Relaxed surfaces of PtCs8 (I4/m)

Miller indices refer to the conventional cell with roughly a = 19.1 Å, c = 4.7 Å. A slab's termination, or an adsorbate's site, needn't be the most stable one. Unless it was free, the lattice is the bulk crystal's, which may come from another functional.

A (310) slab (24 Cs and 3 Pt atoms), relaxed in r2SCAN with the first 9 atoms held:
27
Lattice="4.6937 0 0 2.3469 30.01 0 0 0 32.3554" pbc="T T F"
Cs 4.694 10.141 14.192
Cs 4.694 13.99 14.315
Cs 2.347 29.946 15.29
Cs 2.347 18.894 16.114
Cs 2.347 5.114 16.242
Pt 2.347 12.004 16.178
Cs 4.694 24.072 17.065
Cs 4.694 10.018 18.04
Cs 4.694 13.867 18.163
Cs 2.347 22.179 8.17
Cs 2.347 26.091 8.238
Cs 2.347 11.765 9.495
Pt 4.694 24.1 10.008
Cs 2.347 1.074 10.354
Cs 4.694 17.227 10.422
Cs 4.694 6.22 11.021
Cs 2.347 22.132 12.025
Cs 2.347 25.991 12.084
Cs 2.347 1.876 20.33
Cs 4.694 28.027 20.271
Cs 4.694 17.788 21.335
Cs 4.694 6.781 21.934
Cs 2.347 22.934 22.002
Pt 2.347 29.918 22.348
Cs 2.347 12.243 22.86
Cs 4.694 27.927 24.118
Cs 2.347 1.829 24.185

A (100) slab (16 Cs and 2 Pt atoms), relaxed in r2SCAN with the first 8 atoms held:
18
Lattice="4.6937 0 0 0 18.98 0 0 0 31.8184" pbc="T T F"
Cs 0 11.885 12.459
Cs 2.347 2.974 13.403
Cs 0 8.195 13.559
Cs 0 16.741 14.138
Cs 2.347 11.729 17.68
Cs 2.347 1.295 18.259
Cs 0 6.516 18.415
Cs 2.347 16.585 19.359
Cs 0 1.898 8.582
Cs 0 10.713 8.783
Cs 2.347 15.915 9.087
Cs 0 6.99 9.889
Pt 2.347 9.432 11.084
Pt 0 0.058 20.734
Cs 2.347 2.5 21.929
Cs 0 12.555 22.731
Cs 2.347 17.757 23.035
Cs 2.347 7.592 23.236

A (210) slab (24 Cs and 3 Pt atoms), relaxed in r2SCAN with the first 11 atoms held:
27
Lattice="4.6937 0 0 0 42.4406 0 0 0 30.0386" pbc="T T F"
Cs 2.347 40.877 12.79
Cs 0 14.295 13.004
Cs 0 24.553 13.36
Cs 2.347 2.229 13.456
Cs 0 35.611 14.108
Pt 0 0 15.019
Cs 0 6.829 15.93
Cs 2.347 40.211 16.582
Cs 0 17.887 16.678
Cs 0 28.145 17.034
Cs 2.347 1.563 17.248
Cs 0 1.224 8.408
Cs 0 11.129 8.591
Cs 0 14.985 9.222
Cs 2.347 6.089 10.187
Pt 2.347 12.744 10.701
Cs 2.347 19.614 12.027
Cs 0 10.524 12.414
Cs 2.347 30.267 12.547
Cs 2.347 12.173 17.491
Cs 0 31.916 17.625
Cs 2.347 22.826 18.012
Pt 2.347 29.697 19.338
Cs 2.347 36.352 19.852
Cs 0 27.456 20.816
Cs 0 31.312 21.448
Cs 0 41.217 21.63

A (110) slab (8 Cs and 1 Pt atoms), relaxed in r2SCAN with the first 3 atoms held:
9
Lattice="4.6937 0 0 2.3469 13.4209 0 0 0 28.7614" pbc="T T F"
Cs 2.347 2.609 13.603
Pt 0 0 14.381
Cs 4.694 10.812 15.159
Cs 4.694 3.143 8.471
Cs 2.347 7.262 11.565
Cs 4.694 12.61 11.782
Cs 2.347 0.81 16.979
Cs 4.694 6.158 17.197
Cs 2.347 10.278 20.291
